Relaxed structures: Fm-3m SnTe(100) on Fm-3m NaF(100)

1 cell of SnTe(100) on 2 of NaF(100), with [01-1] along [001]; the film is strained by +1.4% and +1.4% in the plane and +0.0% along its normal. The learned potential PET-MAD placed the film on the substrate, for up to three pairs of terminations. DFT then relaxed up to 6 Å on each side of the interface, with the rest of the substrate held and the rest of the film rigid, and the same atoms of each slab alone.

The interface (16 F, 16 Na, 7 Sn and 7 Te atoms), relaxed in r2SCAN+rVV10:
46
Lattice="3.2144 3.2144 0 -3.2144 3.2144 0 0 0 51.2" pbc="T T F"
F -3.212 3.213 6.584
F 0.002 3.213 6.584
Na -1.607 4.819 6.62
Na 1.608 4.819 6.62
F -1.6 1.611 8.9
Na -3.209 3.217 8.894
Na 0.006 3.217 8.894
F -1.6 4.825 8.9
F 0 0 11.188
Na -1.607 1.607 11.188
Na 1.607 1.607 11.188
F 0 3.214 11.188
Na 0 0 13.461
F -1.607 1.607 13.461
F 1.607 1.607 13.461
Na 0 3.214 13.461
F 0 0 15.734
Na -1.607 1.607 15.734
Na 1.607 1.607 15.734
F 0 3.214 15.734
Na -0.002 0.004 18.022
F -1.608 1.611 18.011
Na 0.003 3.214 18.021
F -1.605 4.822 18.03
F -0.007 0.013 20.311
Na -1.614 1.62 20.281
Na 1.609 1.609 20.331
F 0.002 3.219 20.312
F -1.63 1.635 22.51
Na -0.016 0.021 22.605
Na 0.005 3.214 22.606
F 1.61 1.61 22.704
Te -1.025 1.04 25.741
Sn -1.207 4.441 25.791
Sn -1.063 1.082 28.759
Te -1.023 4.255 28.778
Te -1.026 1.052 32.014
Sn -1.026 4.266 32.014
Sn -1.026 1.052 35.181
Te -1.026 4.266 35.181
Te -1.026 1.052 38.349
Sn -1.026 4.266 38.349
Sn -1.029 1.047 41.636
Te -1.026 4.19 41.587
Te 2.183 4.171 44.648
Sn -1.039 4.387 44.571

The strained slab of Fm-3m SnTe(100) alone (7 Sn and 7 Te atoms), relaxed in r2SCAN+rVV10:
14
Lattice="3.2144 3.2144 0 -3.2144 3.2144 0 0 0 32" pbc="T T F"
Te 2.188 4.239 6.535
Sn -1.151 4.403 6.657
Sn -1.071 1.087 9.534
Te -1.023 4.242 9.61
Te -1.06 1.081 12.836
Sn -1.06 4.295 12.836
Sn -1.06 1.081 16.004
Te -1.06 4.295 16.004
Te -1.06 1.081 19.171
Sn -1.06 4.295 19.171
Te -1.059 4.219 22.409
Sn -1.063 1.076 22.458
Sn -1.073 4.416 25.393
Te 2.15 4.2 25.47
